Relaxed structures from a DFT study of these cases:
- MoO2Cl2 adsorbed on a full inhibitor layer of bis(dimethylamino)dimethylsilane (bound by SiMe2(NMe2)2 → SiC6H17N2* + ½ H2; 1.2 per nm²) on bare Pt(111)
- the reaction MoO2Cl2 → MoO2Cl* + Cl* at a full inhibitor layer of bis(dimethylamino)dimethylsilane (bound by SiMe2(NMe2)2 → SiC6H17N2* + ½ H2; 1.2 per nm²) on bare Pt(111)
- MoO2Cl2 adsorbed on a full inhibitor layer of bis(dimethylamino)dimethylsilane (bound by SiMe2(NMe2)2 → SiC6H17N2* + ½ H2; 1.2 per nm²), less one molecule per cell, on bare Pt(111)
- the reaction MoO2Cl2 → MoO2Cl* + Cl* at a full inhibitor layer of bis(dimethylamino)dimethylsilane (bound by SiMe2(NMe2)2 → SiC6H17N2* + ½ H2; 1.2 per nm²), less one molecule per cell, on bare Pt(111)

They can include metastable forms and reference structures, such as a clean host or a free molecule. Learned potentials proposed many of the starting structures, and made any amorphous part.

A slab (C12Cl2H34MoN4O2Pt100Si2), relaxed in r2SCAN+rVV10 with the first 50 atoms held:
157
Lattice="13.878 0 0 -6.939 12.0187 0 0 0 25" pbc="T T F"
Pt 0 1.602 6
Pt 2.776 1.602 6
Pt 5.551 1.602 6
Pt 8.327 1.602 6
Pt 11.102 1.602 6
Pt -1.388 4.006 6
Pt 1.388 4.006 6
Pt 4.163 4.006 6
Pt 6.939 4.006 6
Pt 9.715 4.006 6
Pt -2.776 6.41 6
Pt 0 6.41 6
Pt 2.776 6.41 6
Pt 5.551 6.41 6
Pt 8.327 6.41 6
Pt -4.163 8.814 6
Pt -1.388 8.814 6
Pt 1.388 8.814 6
Pt 4.163 8.814 6
Pt 6.939 8.814 6
Pt -5.551 11.217 6
Pt -2.776 11.217 6
Pt 0 11.217 6
Pt 2.776 11.217 6
Pt 5.551 11.217 6
Pt 1.388 0.801 8.266
Pt 4.163 0.801 8.266
Pt 6.939 0.801 8.266
Pt 9.715 0.801 8.266
Pt 12.49 0.801 8.266
Pt 0 3.205 8.266
Pt 2.776 3.205 8.266
Pt 5.551 3.205 8.266
Pt 8.327 3.205 8.266
Pt 11.102 3.205 8.266
Pt -1.388 5.609 8.266
Pt 1.388 5.609 8.266
Pt 4.163 5.609 8.266
Pt 6.939 5.609 8.266
Pt 9.715 5.609 8.266
Pt -2.776 8.012 8.266
Pt 0 8.012 8.266
Pt 2.776 8.012 8.266
Pt 5.551 8.012 8.266
Pt 8.327 8.012 8.266
Pt -4.163 10.416 8.266
Pt -1.388 10.416 8.266
Pt 1.388 10.416 8.266
Pt 4.163 10.416 8.266
Pt 6.939 10.416 8.266
Pt 2.79 0.038 10.519
Pt 6.965 2.385 10.54
Pt 9.693 2.398 10.51
Pt 12.485 2.394 10.459
Pt -2.769 4.822 10.489
Pt 0.043 4.787 10.521
Pt 5.513 4.768 10.511
Pt 8.306 4.838 10.513
Pt -1.401 7.205 10.504
Pt 1.393 7.222 10.47
Pt 4.163 7.196 10.47
Pt 6.947 7.198 10.53
Pt -2.798 9.611 10.496
Pt -0.01 9.645 10.519
Pt 2.77 9.643 10.521
Pt 5.588 9.585 10.513
Pt 8.339 9.59 10.521
Pt -6.932 12.016 10.468
Pt -1.36 12.009 10.534
Pt 4.138 11.994 10.517
Pt 1.414 2.415 10.594
Pt 4.158 2.397 10.585
Pt 2.776 4.772 10.588
Pt -4.156 7.2 10.555
Pt 8.335 0.004 10.659
Pt -0.035 1.582 12.743
Pt 11.135 1.603 12.737
Pt -1.409 3.983 12.724
Pt 9.716 4.007 12.726
Pt 0.001 6.431 12.736
Pt 2.779 6.424 12.748
Pt 1.365 8.787 12.749
Pt 4.142 8.775 12.737
Pt -5.551 11.185 12.733
Pt 5.568 11.222 12.737
Pt 5.543 1.587 12.768
Pt 6.944 4.025 12.757
Pt 5.539 6.387 12.752
Pt -1.385 8.813 12.762
Pt -2.789 11.174 12.76
Pt -2.746 6.39 12.87
Pt 8.34 6.388 12.9
Pt -4.14 8.791 12.868
Pt 6.871 8.834 12.854
Pt 2.736 1.565 12.96
Pt 8.365 1.602 12.958
Pt 1.337 4.032 12.965
Pt 4.182 4.008 12.976
Pt -0.023 11.2 12.979
Pt 2.817 11.178 12.967
C 4.176 4.037 15.036
O 6.89 8.656 15.031
C -0.009 11.193 15.041
H 0.507 1.042 15.142
H 10.62 2.147 15.138
Mo 8.359 7.696 15.1
N 2.589 1.494 15.158
N 8.533 1.713 15.16
N 1.213 4.155 15.158
H 0.517 6.146 15.237
Cl -2.808 6.292 15.214
H 3.614 9.046 15.234
N 2.953 11.048 15.161
H 11.475 0.447 15.293
H -0.349 2.713 15.285
H 7.342 3.443 15.305
H 2.282 6.004 15.269
H 1.854 9.217 15.267
H -3.129 11.804 15.294
H 4.678 1.324 15.401
H 6.445 1.918 15.384
H 5.077 3.544 15.406
H 9.569 3.539 15.379
H -0.868 4.395 15.399
H 4.244 5.078 15.371
H -0.092 10.158 15.388
H 5.03 10.775 15.386
H -5.366 11.68 15.385
H -0.902 11.705 15.405
C 1.419 0.714 15.638
C 9.711 2.485 15.635
C 1.353 5.562 15.634
C 2.789 9.643 15.634
C 3.779 0.796 15.708
C 7.35 2.425 15.707
Si 2.667 3.226 15.691
C -0.092 3.685 15.695
C 4.266 11.494 15.696
Si 1.508 11.998 15.693
O 8.04 6.398 16.138
Cl -4.154 9.204 16.234
H 1.325 0.803 16.727
H 9.807 2.397 16.724
H 1.315 5.589 16.729
H 2.823 9.612 16.729
H 3.718 0.732 16.801
H 7.402 2.476 16.801
H -0.052 3.644 16.79
H 4.232 11.526 16.792
C 2.651 3.208 17.566
C 1.529 12.017 17.567
H 7.563 0.48 17.944
H 3.558 2.729 17.94
H 2.659 4.23 17.948
H 9.325 0.511 18.008
H 1.797 2.694 18.011
H 1.519 10.995 17.952

A slab (C12Cl2H34MoN4O2Pt100Si2), relaxed in r2SCAN+rVV10 with the first 50 atoms held:
157
Lattice="13.878 0 0 -6.939 12.0187 0 0 0 25" pbc="T T F"
Pt 0 1.602 6
Pt 2.776 1.602 6
Pt 5.551 1.602 6
Pt 8.327 1.602 6
Pt 11.102 1.602 6
Pt -1.388 4.006 6
Pt 1.388 4.006 6
Pt 4.163 4.006 6
Pt 6.939 4.006 6
Pt 9.715 4.006 6
Pt -2.776 6.41 6
Pt 0 6.41 6
Pt 2.776 6.41 6
Pt 5.551 6.41 6
Pt 8.327 6.41 6
Pt -4.163 8.814 6
Pt -1.388 8.814 6
Pt 1.388 8.814 6
Pt 4.163 8.814 6
Pt 6.939 8.814 6
Pt -5.551 11.217 6
Pt -2.776 11.217 6
Pt 0 11.217 6
Pt 2.776 11.217 6
Pt 5.551 11.217 6
Pt 1.388 0.801 8.266
Pt 4.163 0.801 8.266
Pt 6.939 0.801 8.266
Pt 9.715 0.801 8.266
Pt 12.49 0.801 8.266
Pt 0 3.205 8.266
Pt 2.776 3.205 8.266
Pt 5.551 3.205 8.266
Pt 8.327 3.205 8.266
Pt 11.102 3.205 8.266
Pt -1.388 5.609 8.266
Pt 1.388 5.609 8.266
Pt 4.163 5.609 8.266
Pt 6.939 5.609 8.266
Pt 9.715 5.609 8.266
Pt -2.776 8.012 8.266
Pt 0 8.012 8.266
Pt 2.776 8.012 8.266
Pt 5.551 8.012 8.266
Pt 8.327 8.012 8.266
Pt -4.163 10.416 8.266
Pt -1.388 10.416 8.266
Pt 1.388 10.416 8.266
Pt 4.163 10.416 8.266
Pt 6.939 10.416 8.266
Pt 0.005 0.002 10.466
Pt 2.79 0.029 10.514
Pt 6.969 2.38 10.531
Pt 9.693 2.388 10.526
Pt 12.481 2.4 10.466
Pt -2.77 4.81 10.473
Pt 0.04 4.782 10.53
Pt 8.315 4.814 10.494
Pt -1.384 7.209 10.481
Pt 1.39 7.213 10.47
Pt 4.167 7.187 10.486
Pt 6.939 7.18 10.538
Pt 9.712 7.209 10.539
Pt -2.797 9.601 10.508
Pt -0.001 9.644 10.518
Pt 2.783 9.634 10.514
Pt 5.594 9.583 10.509
Pt 8.332 9.582 10.517
Pt -1.347 12.007 10.522
Pt 4.15 11.992 10.53
Pt 1.416 2.412 10.594
Pt 4.169 2.394 10.572
Pt 2.776 4.763 10.587
Pt 5.517 4.794 10.554
Pt 1.41 12.014 10.657
Pt -0.047 1.583 12.74
Pt 11.142 1.605 12.749
Pt 2.751 6.413 12.735
Pt 1.381 8.773 12.745
Pt 4.172 8.787 12.72
Pt -5.551 11.184 12.713
Pt -2.752 11.2 12.738
Pt 5.596 11.183 12.745
Pt 5.558 1.575 12.762
Pt -1.428 4.003 12.753
Pt 6.97 3.979 12.761
Pt 9.728 4.029 12.751
Pt 5.522 6.332 12.836
Pt -2.759 6.39 12.788
Pt -0.029 6.42 12.757
Pt -1.363 8.786 12.763
Pt 8.35 6.375 12.85
Pt -4.124 8.801 12.861
Pt 6.946 8.793 12.888
Pt 2.722 1.555 12.952
Pt 8.389 1.585 12.964
Pt 1.321 4.026 12.97
Pt 4.161 3.959 12.968
Pt -0.005 11.179 12.974
Pt 2.836 11.174 12.964
C 4.186 3.936 15.029
O 5.477 6.823 14.991
C 0.005 11.135 15.034
H 0.458 1.049 15.123
Mo 6.981 7.721 15.145
N 2.552 1.441 15.156
N 8.519 1.664 15.166
H 10.597 2.129 15.177
N 1.241 4.148 15.167
H 0.645 6.171 15.237
Cl -4.305 8.875 15.212
H 3.673 9.032 15.225
N 2.974 11.025 15.16
H 11.473 0.449 15.28
H -0.365 2.761 15.338
H 7.283 3.362 15.311
H 2.4 5.945 15.267
H 1.91 9.173 15.269
H -3.216 11.715 15.29
H 4.636 1.209 15.411
H 6.426 1.813 15.372
H 5.069 3.393 15.366
H 9.517 3.504 15.383
H -0.828 4.459 15.392
H 4.315 4.965 15.377
H -0.058 10.091 15.36
H 5.053 10.787 15.425
H -0.897 11.623 15.408
H -5.459 11.652 15.362
C 1.357 0.689 15.621
C 1.452 5.549 15.636
C 2.84 9.615 15.629
C 3.719 0.707 15.708
C 7.315 2.343 15.706
C 9.675 2.457 15.655
Si 2.666 3.168 15.694
C -0.075 3.736 15.718
C 4.274 11.502 15.702
Si 1.515 11.947 15.693
Cl 8.203 6.033 16.207
O 6.646 8.973 16.234
H 1.259 0.774 16.71
H 9.753 2.381 16.746
H 1.425 5.583 16.732
H 2.888 9.58 16.724
H 3.649 0.641 16.8
H 7.355 2.39 16.801
H -0.037 3.727 16.814
H 4.228 11.555 16.797
C 2.648 3.142 17.569
C 1.526 11.964 17.569
H 7.521 0.35 17.939
H 3.558 2.663 17.939
H 9.274 0.526 18.013
H 1.797 2.621 18.011
H 2.655 4.161 17.959
H 1.6 10.945 17.954

A slab (C12Cl2H34MoN4O2Pt100Si2), relaxed in r2SCAN+rVV10 with the first 50 atoms held:
157
Lattice="13.878 0 0 -6.939 12.0187 0 0 0 25" pbc="T T F"
Pt 0 1.602 6
Pt 2.776 1.602 6
Pt 5.551 1.602 6
Pt 8.327 1.602 6
Pt 11.102 1.602 6
Pt -1.388 4.006 6
Pt 1.388 4.006 6
Pt 4.163 4.006 6
Pt 6.939 4.006 6
Pt 9.715 4.006 6
Pt -2.776 6.41 6
Pt 0 6.41 6
Pt 2.776 6.41 6
Pt 5.551 6.41 6
Pt 8.327 6.41 6
Pt -4.163 8.814 6
Pt -1.388 8.814 6
Pt 1.388 8.814 6
Pt 4.163 8.814 6
Pt 6.939 8.814 6
Pt -5.551 11.217 6
Pt -2.776 11.217 6
Pt 0 11.217 6
Pt 2.776 11.217 6
Pt 5.551 11.217 6
Pt 1.388 0.801 8.266
Pt 4.163 0.801 8.266
Pt 6.939 0.801 8.266
Pt 9.715 0.801 8.266
Pt 12.49 0.801 8.266
Pt 0 3.205 8.266
Pt 2.776 3.205 8.266
Pt 5.551 3.205 8.266
Pt 8.327 3.205 8.266
Pt 11.102 3.205 8.266
Pt -1.388 5.609 8.266
Pt 1.388 5.609 8.266
Pt 4.163 5.609 8.266
Pt 6.939 5.609 8.266
Pt 9.715 5.609 8.266
Pt -2.776 8.012 8.266
Pt 0 8.012 8.266
Pt 2.776 8.012 8.266
Pt 5.551 8.012 8.266
Pt 8.327 8.012 8.266
Pt -4.163 10.416 8.266
Pt -1.388 10.416 8.266
Pt 1.388 10.416 8.266
Pt 4.163 10.416 8.266
Pt 6.939 10.416 8.266
Pt 0.003 0.002 10.47
Pt 2.788 0.034 10.521
Pt 6.96 2.385 10.537
Pt 9.689 2.383 10.516
Pt 12.483 2.399 10.467
Pt -2.772 4.807 10.469
Pt 0.038 4.787 10.53
Pt 8.304 4.814 10.52
Pt -1.393 7.217 10.474
Pt 1.384 7.223 10.464
Pt 4.171 7.189 10.482
Pt 9.688 7.187 10.52
Pt -2.786 9.615 10.481
Pt 2.763 9.638 10.509
Pt 5.574 9.587 10.486
Pt 8.325 9.597 10.486
Pt -0.011 9.651 10.525
Pt -1.356 12.013 10.534
Pt 4.137 11.996 10.522
Pt 1.414 2.414 10.599
Pt 4.163 2.396 10.571
Pt 2.773 4.767 10.581
Pt 5.508 4.793 10.563
Pt 6.948 7.162 10.602
Pt 8.334 -0.001 10.662
Pt -0.056 1.582 12.747
Pt 11.132 1.602 12.746
Pt -1.437 4.008 12.747
Pt 9.721 4.01 12.721
Pt 2.712 6.422 12.719
Pt 1.347 8.787 12.747
Pt 4.143 8.817 12.707
Pt -5.563 11.168 12.738
Pt 5.577 11.199 12.736
Pt 5.529 1.57 12.769
Pt 6.928 3.982 12.768
Pt -2.748 6.418 12.754
Pt -0.038 6.433 12.754
Pt -4.149 8.828 12.759
Pt -1.405 8.799 12.778
Pt 6.924 8.836 12.838
Pt -2.783 11.185 12.761
Pt 5.464 6.404 12.874
Pt 2.697 1.539 12.96
Pt 8.366 1.591 12.968
Pt 1.305 4.023 12.968
Pt 4.138 3.957 12.96
Pt 8.322 6.431 12.957
Pt -0.033 11.186 12.985
Pt 2.807 11.183 12.96
O 5.171 6.816 14.93
C 4.169 3.912 15.019
C -0.011 11.136 15.045
H 0.433 1.06 15.145
N 2.53 1.432 15.164
N 8.517 1.652 15.169
H 10.598 2.103 15.159
N 1.232 4.15 15.165
H 0.661 6.179 15.227
Mo 6.912 7.113 15.184
H 3.637 9.002 15.211
H 1.876 9.163 15.247
N 2.958 11.005 15.155
H 11.47 0.414 15.29
H -0.388 2.78 15.334
H 7.289 3.357 15.311
H 2.414 5.933 15.271
Cl 9.244 6.24 15.291
H -3.231 11.711 15.292
H 4.613 1.205 15.422
H 6.427 1.815 15.402
H 5.053 3.369 15.357
H 9.532 3.481 15.409
H -0.833 4.482 15.394
H 4.299 4.936 15.377
H -0.081 10.093 15.369
H 5.037 10.746 15.375
H -0.906 11.633 15.425
H -5.499 11.652 15.351
C 1.334 0.687 15.632
C 1.459 5.55 15.633
C 2.809 9.593 15.614
C 3.697 0.701 15.718
C 7.323 2.343 15.718
C 9.686 2.428 15.657
Si 2.651 3.16 15.697
C -0.087 3.75 15.717
C 4.268 11.458 15.69
Si 1.507 11.937 15.697
O 7.098 8.684 15.765
H 1.246 0.759 16.723
H 9.777 2.331 16.745
H 1.426 5.586 16.728
H 2.848 9.552 16.709
H 3.627 0.634 16.81
H 7.376 2.408 16.81
H -0.047 3.737 16.813
H 4.238 11.483 16.786
Cl 6.718 5.745 17.123
C 2.641 3.145 17.571
C 1.535 11.946 17.572
H 3.554 2.67 17.936
H 1.502 10.921 17.948
H 7.585 0.43 17.958
H 9.346 0.413 18.012
H 1.792 2.629 18.023
H 2.656 4.167 17.953

A slab (C12Cl2H34MoN4O2Pt100Si2), relaxed in r2SCAN+rVV10 with the first 50 atoms held:
157
Lattice="13.878 0 0 -6.939 12.0187 0 0 0 25" pbc="T T F"
Pt 0 1.602 6
Pt 2.776 1.602 6
Pt 5.551 1.602 6
Pt 8.327 1.602 6
Pt 11.102 1.602 6
Pt -1.388 4.006 6
Pt 1.388 4.006 6
Pt 4.163 4.006 6
Pt 6.939 4.006 6
Pt 9.715 4.006 6
Pt -2.776 6.41 6
Pt 0 6.41 6
Pt 2.776 6.41 6
Pt 5.551 6.41 6
Pt 8.327 6.41 6
Pt -4.163 8.814 6
Pt -1.388 8.814 6
Pt 1.388 8.814 6
Pt 4.163 8.814 6
Pt 6.939 8.814 6
Pt -5.551 11.217 6
Pt -2.776 11.217 6
Pt 0 11.217 6
Pt 2.776 11.217 6
Pt 5.551 11.217 6
Pt 1.388 0.801 8.266
Pt 4.163 0.801 8.266
Pt 6.939 0.801 8.266
Pt 9.715 0.801 8.266
Pt 12.49 0.801 8.266
Pt 0 3.205 8.266
Pt 2.776 3.205 8.266
Pt 5.551 3.205 8.266
Pt 8.327 3.205 8.266
Pt 11.102 3.205 8.266
Pt -1.388 5.609 8.266
Pt 1.388 5.609 8.266
Pt 4.163 5.609 8.266
Pt 6.939 5.609 8.266
Pt 9.715 5.609 8.266
Pt -2.776 8.012 8.266
Pt 0 8.012 8.266
Pt 2.776 8.012 8.266
Pt 5.551 8.012 8.266
Pt 8.327 8.012 8.266
Pt -4.163 10.416 8.266
Pt -1.388 10.416 8.266
Pt 1.388 10.416 8.266
Pt 4.163 10.416 8.266
Pt 6.939 10.416 8.266
Pt 2.8 0.036 10.518
Pt -1.387 2.401 10.462
Pt 6.957 2.386 10.528
Pt 9.695 2.384 10.513
Pt -2.764 4.815 10.467
Pt 0.045 4.794 10.524
Pt 8.31 4.804 10.503
Pt -1.374 7.22 10.476
Pt 1.416 7.217 10.482
Pt 4.187 7.184 10.515
Pt 6.931 7.166 10.548
Pt 9.698 7.194 10.52
Pt -2.772 9.616 10.484
Pt 0.012 9.644 10.533
Pt 2.785 9.634 10.533
Pt 5.568 9.593 10.485
Pt 8.333 9.591 10.484
Pt -6.927 12.016 10.468
Pt -1.35 12.013 10.531
Pt 4.142 11.997 10.523
Pt 1.421 2.416 10.588
Pt 4.161 2.413 10.576
Pt 2.774 4.78 10.607
Pt 5.509 4.804 10.568
Pt 8.339 -0.001 10.655
Pt -0.039 1.576 12.731
Pt 11.148 1.609 12.736
Pt -1.416 4.017 12.734
Pt 6.926 3.995 12.747
Pt 9.745 4.02 12.719
Pt -5.543 11.162 12.736
Pt 5.595 11.19 12.736
Pt 5.531 1.58 12.76
Pt -2.734 6.419 12.766
Pt -0.006 6.436 12.753
Pt 2.785 6.428 12.776
Pt 8.368 6.41 12.844
Pt -4.122 8.817 12.775
Pt -1.378 8.8 12.78
Pt 1.388 8.787 12.762
Pt 4.191 8.784 12.75
Pt 6.972 8.82 12.774
Pt -2.764 11.181 12.762
Pt 2.708 1.532 12.957
Pt 8.374 1.615 12.95
Pt 1.324 4.019 12.968
Pt 4.161 3.989 12.991
Pt 5.57 6.401 13.006
Pt -0.011 11.197 12.979
Pt 2.831 11.194 12.963
C 4.084 3.913 15.041
C -0.013 11.212 15.039
H 0.443 0.915 15.127
N 8.489 1.753 15.149
H 11.467 0.543 15.233
N 2.52 1.387 15.164
H 10.568 2.216 15.15
H -0.417 2.6 15.228
N 1.137 4.056 15.158
H 0.453 6.048 15.246
Cl 8.342 6.306 15.184
N 2.948 11.137 15.15
H 6.395 1.924 15.338
H 7.266 3.465 15.281
H -0.949 4.275 15.331
H 3.636 9.155 15.251
H 1.88 9.286 15.293
H -3.167 11.718 15.27
H 4.609 1.249 15.441
H 4.99 3.455 15.438
H 9.491 3.591 15.385
H 4.065 4.935 15.426
H 2.213 5.9 15.384
Mo 5.728 7.027 15.433
H -0.077 10.179 15.396
H 5.021 10.874 15.412
H -5.427 11.564 15.383
H -0.916 11.713 15.392
C 1.353 0.599 15.633
C 9.651 2.54 15.639
C 2.809 9.738 15.645
Si 8.427 0.027 15.692
C 3.713 0.698 15.715
C 7.287 2.446 15.678
Si 2.582 3.113 15.701
C -0.175 3.57 15.652
C 1.265 5.451 15.673
O 6.243 8.628 15.655
C 4.256 11.609 15.678
O 4.06 7.065 15.788
H 1.25 0.7 16.721
H 9.738 2.447 16.728
H -0.168 3.524 16.748
H 2.861 9.714 16.739
H 3.635 0.606 16.805
H 7.319 2.502 16.772
H 1.173 5.451 16.766
H 4.212 11.689 16.771
Cl 6.164 5.677 17.315
C 8.442 0.046 17.566
C 2.573 3.123 17.572
H 7.543 0.541 17.94
H 2.688 4.15 17.926
H 1.479 11.042 17.948
H 9.304 0.546 18.011
H 3.435 2.572 17.953
H 1.677 2.703 18.033

A slab (C12Cl2H34MoN4O2Pt100Si2), relaxed in r2SCAN+rVV10 with the first 50 atoms held:
157
Lattice="13.878 0 0 -6.939 12.0187 0 0 0 25" pbc="T T F"
Pt 0 1.602 6
Pt 2.776 1.602 6
Pt 5.551 1.602 6
Pt 8.327 1.602 6
Pt 11.102 1.602 6
Pt -1.388 4.006 6
Pt 1.388 4.006 6
Pt 4.163 4.006 6
Pt 6.939 4.006 6
Pt 9.715 4.006 6
Pt -2.776 6.41 6
Pt 0 6.41 6
Pt 2.776 6.41 6
Pt 5.551 6.41 6
Pt 8.327 6.41 6
Pt -4.163 8.814 6
Pt -1.388 8.814 6
Pt 1.388 8.814 6
Pt 4.163 8.814 6
Pt 6.939 8.814 6
Pt -5.551 11.217 6
Pt -2.776 11.217 6
Pt 0 11.217 6
Pt 2.776 11.217 6
Pt 5.551 11.217 6
Pt 1.388 0.801 8.266
Pt 4.163 0.801 8.266
Pt 6.939 0.801 8.266
Pt 9.715 0.801 8.266
Pt 12.49 0.801 8.266
Pt 0 3.205 8.266
Pt 2.776 3.205 8.266
Pt 5.551 3.205 8.266
Pt 8.327 3.205 8.266
Pt 11.102 3.205 8.266
Pt -1.388 5.609 8.266
Pt 1.388 5.609 8.266
Pt 4.163 5.609 8.266
Pt 6.939 5.609 8.266
Pt 9.715 5.609 8.266
Pt -2.776 8.012 8.266
Pt 0 8.012 8.266
Pt 2.776 8.012 8.266
Pt 5.551 8.012 8.266
Pt 8.327 8.012 8.266
Pt -4.163 10.416 8.266
Pt -1.388 10.416 8.266
Pt 1.388 10.416 8.266
Pt 4.163 10.416 8.266
Pt 6.939 10.416 8.266
Pt 0.003 0.016 10.469
Pt 2.793 0.044 10.515
Pt -1.39 2.422 10.467
Pt 6.967 2.375 10.522
Pt 9.702 2.401 10.519
Pt -2.76 4.846 10.489
Pt 0.042 4.811 10.531
Pt 5.512 4.781 10.518
Pt 8.317 4.814 10.489
Pt -1.397 7.23 10.508
Pt 1.396 7.226 10.475
Pt 4.191 7.191 10.519
Pt 6.94 7.197 10.499
Pt -5.522 9.614 10.478
Pt -2.775 9.617 10.506
Pt -0.023 9.639 10.549
Pt 2.76 9.638 10.519
Pt 5.559 9.62 10.477
Pt -1.353 12.015 10.531
Pt 4.132 12.011 10.529
Pt 1.41 2.427 10.594
Pt 4.153 2.406 10.575
Pt 2.771 4.785 10.594
Pt 9.694 7.194 10.577
Pt 1.398 12.014 10.656
Pt -0.039 1.614 12.749
Pt 11.152 1.637 12.745
Pt 6.949 3.975 12.697
Pt 9.747 4.066 12.726
Pt 4.173 8.841 12.745
Pt 6.951 8.871 12.735
Pt -5.556 11.22 12.738
Pt 5.586 11.232 12.743
Pt 5.543 1.596 12.76
Pt -1.417 4.043 12.752
Pt -0.009 6.452 12.77
Pt 2.754 6.466 12.76
Pt 5.51 6.467 12.8
Pt 8.386 6.482 12.826
Pt 1.365 8.815 12.752
Pt -4.165 8.88 12.825
Pt -2.78 11.23 12.755
Pt -2.739 6.454 12.904
Pt -1.398 8.835 12.876
Pt 2.724 1.594 12.957
Pt 8.395 1.619 12.954
Pt 4.171 4.021 12.952
Pt 1.335 4.06 12.972
Pt -0.022 11.213 12.989
Pt 2.82 11.21 12.967
Cl 6.97 6.245 14.809
C 4.193 4.015 15.013
C -0.008 11.236 15.052
H 0.511 1.048 15.154
N 2.596 1.484 15.158
N 8.549 1.73 15.156
H 10.64 2.136 15.164
N 1.247 4.159 15.165
Mo -2.183 7.982 15.152
H 3.546 9.034 15.217
N 2.941 11.055 15.164
H 11.483 0.429 15.297
H -0.343 2.75 15.297
H 7.359 3.461 15.291
H 9.604 3.544 15.345
H 2.366 5.978 15.288
H 0.61 6.176 15.274
H 1.79 9.249 15.303
H -3.134 11.779 15.293
H 4.685 1.297 15.387
H 6.461 1.938 15.36
H 5.098 3.513 15.359
H -0.826 4.441 15.417
H 4.276 5.05 15.358
H -0.084 10.209 15.419
H 5.011 10.753 15.375
H -5.368 11.678 15.38
H -0.9 11.749 15.412
C 1.424 0.712 15.643
C 9.726 2.496 15.634
C 2.746 9.652 15.638
Si 8.45 0.004 15.701
C 3.784 0.775 15.699
C 7.364 2.444 15.691
Si 2.69 3.214 15.691
C -0.063 3.716 15.709
C 1.427 5.559 15.652
O -3.137 9.259 15.748
C 4.259 11.479 15.697
O -0.667 8.02 15.937
Cl -3.149 6.059 16.058
H 1.339 0.799 16.733
H 9.8 2.437 16.727
H 1.393 5.581 16.747
H 2.805 9.62 16.732
H 3.729 0.714 16.792
H 7.403 2.494 16.786
H -0.021 3.674 16.804
H 4.232 11.506 16.793
C 8.481 0.021 17.574
C 2.69 3.196 17.565
H 3.588 2.695 17.933
H 2.724 4.217 17.948
H 1.457 11.018 17.949
H 9.376 0.467 18.013
H 7.617 0.564 17.961
H 1.827 2.702 18.016

A slab (C6Cl2H17MoN2O2Pt100Si), relaxed in r2SCAN+rVV10 with the first 50 atoms held:
131
Lattice="13.878 0 0 -6.939 12.0187 0 0 0 25" pbc="T T F"
Pt 0 1.602 6
Pt 2.776 1.602 6
Pt 5.551 1.602 6
Pt 8.327 1.602 6
Pt 11.102 1.602 6
Pt -1.388 4.006 6
Pt 1.388 4.006 6
Pt 4.163 4.006 6
Pt 6.939 4.006 6
Pt 9.715 4.006 6
Pt -2.776 6.41 6
Pt 0 6.41 6
Pt 2.776 6.41 6
Pt 5.551 6.41 6
Pt 8.327 6.41 6
Pt -4.163 8.814 6
Pt -1.388 8.814 6
Pt 1.388 8.814 6
Pt 4.163 8.814 6
Pt 6.939 8.814 6
Pt -5.551 11.217 6
Pt -2.776 11.217 6
Pt 0 11.217 6
Pt 2.776 11.217 6
Pt 5.551 11.217 6
Pt 1.388 0.801 8.266
Pt 4.163 0.801 8.266
Pt 6.939 0.801 8.266
Pt 9.715 0.801 8.266
Pt 12.49 0.801 8.266
Pt 0 3.205 8.266
Pt 2.776 3.205 8.266
Pt 5.551 3.205 8.266
Pt 8.327 3.205 8.266
Pt 11.102 3.205 8.266
Pt -1.388 5.609 8.266
Pt 1.388 5.609 8.266
Pt 4.163 5.609 8.266
Pt 6.939 5.609 8.266
Pt 9.715 5.609 8.266
Pt -2.776 8.012 8.266
Pt 0 8.012 8.266
Pt 2.776 8.012 8.266
Pt 5.551 8.012 8.266
Pt 8.327 8.012 8.266
Pt -4.163 10.416 8.266
Pt -1.388 10.416 8.266
Pt 1.388 10.416 8.266
Pt 4.163 10.416 8.266
Pt 6.939 10.416 8.266
Pt 0.03 0.02 10.496
Pt 11.081 0.009 10.51
Pt -1.391 2.415 10.478
Pt 1.403 2.423 10.499
Pt 4.187 2.391 10.488
Pt 6.967 2.376 10.543
Pt 9.688 2.399 10.537
Pt -2.764 4.821 10.489
Pt 0.01 4.816 10.503
Pt 2.781 4.805 10.501
Pt 5.562 4.791 10.48
Pt 8.339 4.821 10.488
Pt -4.143 7.244 10.532
Pt -1.369 7.224 10.498
Pt 1.395 7.228 10.488
Pt 4.161 7.205 10.479
Pt 6.95 7.218 10.51
Pt -2.788 9.619 10.545
Pt 5.573 9.613 10.502
Pt 0.004 9.653 10.534
Pt 2.771 9.661 10.525
Pt 8.331 0.014 10.647
Pt 8.322 9.614 10.585
Pt -4.163 12.01 10.565
Pt -1.386 11.99 10.58
Pt 5.541 6.373 12.745
Pt 4.161 8.784 12.719
Pt 5.562 11.266 12.706
Pt 0.003 1.706 12.779
Pt 2.79 1.703 12.783
Pt 5.547 1.652 12.776
Pt 11.159 1.671 12.755
Pt -1.358 4.046 12.792
Pt 4.172 4.029 12.784
Pt 6.95 4.043 12.76
Pt 1.402 4.054 12.807
Pt 9.76 4.052 12.756
Pt -2.729 6.4 12.805
Pt 0.024 6.412 12.797
Pt 2.781 6.409 12.784
Pt 8.365 6.382 12.776
Pt -1.346 8.787 12.774
Pt 1.399 8.779 12.762
Pt -5.583 11.366 12.846
Pt -4.103 8.755 12.907
Pt 6.934 8.791 12.855
Pt -2.734 11.253 12.868
Pt 8.366 1.654 12.976
Pt 0.043 11.208 12.978
Pt 2.843 11.228 12.951
Mo -5.156 9.544 15.042
O -5.901 11.158 14.96
C 0.102 11.171 15.036
N 3.049 11.185 15.129
H 11.467 0.7 15.215
N 8.401 1.757 15.152
H 3.81 9.216 15.207
Cl -3.041 10.967 15.187
H 6.265 1.759 15.311
H 10.447 2.349 15.282
H 7.026 3.354 15.282
H 9.279 3.665 15.348
Cl 6.581 8.431 15.266
H 2.047 9.303 15.326
H 5.154 11.073 15.293
H 0.034 10.132 15.371
H -0.799 11.663 15.403
C 2.976 9.781 15.634
C 4.341 11.728 15.622
Si 8.499 0.024 15.698
C 7.121 2.334 15.665
C 9.477 2.641 15.676
O -4.601 8.907 16.511
H 3.069 9.772 16.725
H 4.34 11.758 16.717
H 7.136 2.363 16.759
H 9.483 2.612 16.771
C 8.559 0.049 17.566
H 1.625 11.045 17.949
H 7.659 0.522 17.964
H 9.423 0.566 17.985
